Relaxed crystal structures

Na3Hg2 (P42/mnm), relaxed in r2SCAN:
{"group": "P4_2/mnm", "cell": {"a": 8.887, "c": 6.851}, "sites": [["Na", "4c", 0, 0.5, 0], ["Na", "4f", 0.1259, 0.1259, 0], ["Na", "4g", 0.3472, 0.6528, 0], ["Hg", "8j", 0.3425, 0.3425, 0.2173]]}

NaHg (Cmcm), relaxed in r2SCAN:
{"group": "Cmcm", "cell": {"a": 7.005, "b": 10.941, "c": 5.231}, "sites": [["Hg", "8g", 0.2142, 0.0882, 0.25], ["Na", "4c", 0, 0.3705, 0.25], ["Na", "4c", 0, 0.8213, 0.25]]}

NaHg (Cmmm), relaxed in r2SCAN:
{"group": "Cmmm", "cell": {"a": 7.279, "b": 8.277, "c": 3.335}, "sites": [["Na", "4i", 0, 0.2138, 0], ["Hg", "4h", 0.2937, 0, 0.5]]}

NaHg (Cmmm), relaxed in PBEsol:
{"group": "Cmmm", "cell": {"a": 7.259, "b": 8.332, "c": 3.256}, "sites": [["Na", "4i", 0, 0.2122, 0], ["Hg", "4h", 0.2958, 0, 0.5]]}

NaHg (Fd-3m), relaxed in r2SCAN:
{"group": "Fd-3m", "origin": 1, "cell": {"a": 7.239}, "sites": [["Hg", "8a", 0, 0, 0], ["Na", "8b", 0.5, 0.5, 0.5]]}

NaHg (Pmma), relaxed in PBEsol:
{"group": "Pmma", "cell": {"a": 5.187, "b": 3.286, "c": 5.638}, "sites": [["Na", "2e", 0.25, 0, 0.322], ["Hg", "2f", 0.25, 0.5, 0.8401]]}

NaHg (P4/mmm), relaxed in r2SCAN:
{"group": "P4/mmm", "cell": {"a": 3.518, "c": 4.013}, "sites": [["Na", "1a", 0, 0, 0], ["Hg", "1d", 0.5, 0.5, 0.5]]}

NaHg (I4/mmm), relaxed in r2SCAN:
{"group": "I4/mmm", "cell": {"a": 6.965, "c": 8.315}, "sites": [["Hg", "8h", 0.2208, 0.2208, 0], ["Na", "4e", 0, 0, 0.2945], ["Na", "4d", 0, 0.5, 0.25]]}

NaHg (I213), relaxed in r2SCAN:
{"group": "I2_13", "cell": {"a": 7.352}, "sites": [["Na", "8a", 0.0173, 0.0173, 0.0173], ["Hg", "8a", 0.2726, 0.2726, 0.2726]]}

NaHg3 (P63/mmc), relaxed in PBEsol:
{"group": "P6_3/mmc", "cell": {"a": 6.489, "c": 5.058}, "sites": [["Na", "2c", "1/3", "2/3", 0.25], ["Hg", "6h", 0.8341, 0.6682, 0.25]]}

Na3Hg2 (P42/mnm), relaxed in r2SCAN:
{"group": "P4_2/mnm", "cell": {"a": 8.448, "c": 7.701}, "sites": [["Na", "4d", 0, 0.5, 0.25], ["Na", "4f", 0.3592, 0.3592, 0], ["Na", "4g", 0.205, 0.795, 0], ["Hg", "8j", 0.126, 0.126, 0.1914]]}

NaHg (I4/mmm), relaxed in PBEsol:
{"group": "I4/mmm", "cell": {"a": 6.893, "c": 8.338}, "sites": [["Hg", "8h", 0.2197, 0.2197, 0], ["Na", "4e", 0, 0, 0.2958], ["Na", "4d", 0, 0.5, 0.25]]}
